Relaxed structures from a DFT study of these cases:
- the sublimation Ga2(NHtBu)2H4(s) → Ga2(NHtBu)2H4(g); molecular crystal, 4 formula units per primitive cell
- the sublimation 1/2 Ga2(NHtBu)2H4(s) → GaC4H12N(g); molecular crystal, 4 formula units per primitive cell
- solid Ga2(NHtBu)2H4; molecular crystal, 4 formula units per primitive cell
- gaseous Ga2(NHtBu)2H4; 4 formula units per primitive cell
- gaseous GaC4H12N, the monomer of Ga2(NHtBu)2H4; 4 formula units per primitive cell

They can include metastable forms, forms that only their symmetry keeps from distorting, and reference structures, such as a clean host or a free molecule. Many lattices were held, and may come from another functional.

The crystal (GaC4H12N), relaxed in rev-vdW-DF2 with the lattice free:
{"group": "Pccn", "cell": {"a": 10.002, "b": 16.957, "c": 7.908}, "sites": [["C", "8e", 0.0029, 0.6304, 0.1987], ["C", "8e", 0.0284, 0.6196, 0.3885], ["C", "8e", 0.1111, 0.1897, 0.3281], ["C", "8e", 0.13, 0.6604, 0.1125], ["Ga", "8e", 0.085, 0.0415, 0.6218], ["H", "8e", 0.0264, 0.1106, 0.7299], ["H", "8e", 0.0588, 0.6757, 0.4474], ["H", "8e", 0.0625, 0.0988, 0.0465], ["H", "8e", 0.0853, 0.2475, 0.2732], ["H", "8e", 0.1086, 0.5762, 0.411], ["H", "8e", 0.1168, 0.6656, 0.9745], ["H", "8e", 0.122, 0.0353, 0.3065], ["H", "8e", 0.131, 0.1987, 0.4641], ["H", "8e", 0.1541, 0.7193, 0.1625], ["H", "8e", 0.204, 0.1687, 0.2681], ["H", "8e", 0.2157, 0.6214, 0.1373], ["H", "8e", 0.2357, 0.016, 0.6383], ["N", "8e", 0.0387, 0.0524, 0.3743]]}

A free molecule (8 C, 2 Ga, 24 H and 2 N atoms), relaxed in rev-vdW-DF2:
36
pbc="F F F"
H -3.632 -2.93 -0.048
H -2.475 -2.366 -1.281
H -3.723 -1.255 -0.648
H -0.52 -3.062 0.186
H -1.667 -3.633 1.424
H -0.399 -2.46 1.863
H -2.182 -0.905 2.79
H -3.459 -2.069 2.353
H -3.549 -0.39 1.762
H 3.632 2.93 0.048
H 2.475 2.366 1.281
H 3.723 1.255 0.648
H 0.52 3.062 -0.186
H 1.667 3.633 -1.424
H 0.399 2.46 -1.863
H 2.182 0.905 -2.79
H 3.459 2.069 -2.353
H 3.549 0.39 -1.762
H -2.003 0.296 0.038
H 2.003 -0.296 -0.038
H 0.689 -0.453 2.482
H -0.389 1.953 1.696
H -0.689 0.453 -2.482
H 0.389 -1.953 -1.696
C -3.03 -2.069 -0.377
C -1.099 -2.759 1.069
C -2.86 -1.222 1.982
C 3.03 2.069 0.377
C 1.099 2.759 -1.069
C 2.86 1.222 -1.982
C -2.066 -1.621 0.731
C 2.066 1.621 -0.731
N -1.301 -0.426 0.246
N 1.301 0.426 -0.247
Ga 0.1 0.5 1.392
Ga -0.1 -0.5 -1.392

A free molecule (8 C, 2 Ga, 24 H and 2 N atoms), relaxed in rev-vdW-DF2:
36
pbc="F F F"
H -2.922 2.581 2.539
H -1.908 1.159 2.894
H -3.46 0.961 2.03
H -0.923 3.667 1.367
H -0.088 2.823 0.04
H 0.074 2.237 1.724
H -3.154 3.417 0.139
H -3.693 1.799 -0.376
H -2.303 2.579 -1.184
H 3.334 -2.077 -2.407
H 1.975 -1.014 -2.85
H 3.297 -0.394 -1.823
H 0.309 -2.695 -1.916
H 1.663 -3.767 -1.473
H 0.472 -3.279 -0.241
H 3.567 -2.916 -0.001
H 3.531 -1.236 0.595
H 2.37 -2.435 1.228
H -2.297 -0.105 0.186
H 1.708 0.177 -0.104
H 0.094 1.613 -2.014
H -1.141 -0.83 -2.307
H -0.777 -2.142 1.457
H 0.533 0.032 2.526
C -2.578 1.612 2.146
C -0.619 2.678 0.993
C -2.806 2.435 -0.216
C 2.673 -1.277 -2.04
C 1.031 -2.937 -1.123
C 2.902 -2.1 0.324
C -1.855 1.793 0.804
C 1.91 -1.73 -0.787
N -1.437 0.446 0.294
N 1.058 -0.594 -0.309
Ga -0.403 0.244 -1.446
Ga -0.134 -0.724 1.331

A free molecule (4 C, 1 Ga, 12 H and 1 N atoms), relaxed in rev-vdW-DF2:
18
pbc="F F F"
H -0.404 -0.445 -1.839
H 1.488 -2.903 0.325
H 0.686 -3.085 -2.331
H -1.79 1.39 1.027
H -2.128 -0.327 0.655
H -2.122 0.888 -0.65
H 0.049 -1.036 1.757
H 0.396 0.671 2.135
H 1.591 -0.303 1.241
H 1.613 1.451 -0.597
H 0.413 2.437 0.29
H 0.094 1.941 -1.392
N 0.024 -0.723 -0.954
Ga 0.806 -2.37 -0.958
C -1.634 0.586 0.291
C 0.515 -0.115 1.374
C 0.538 1.618 -0.436
C -0.134 0.326 0.062
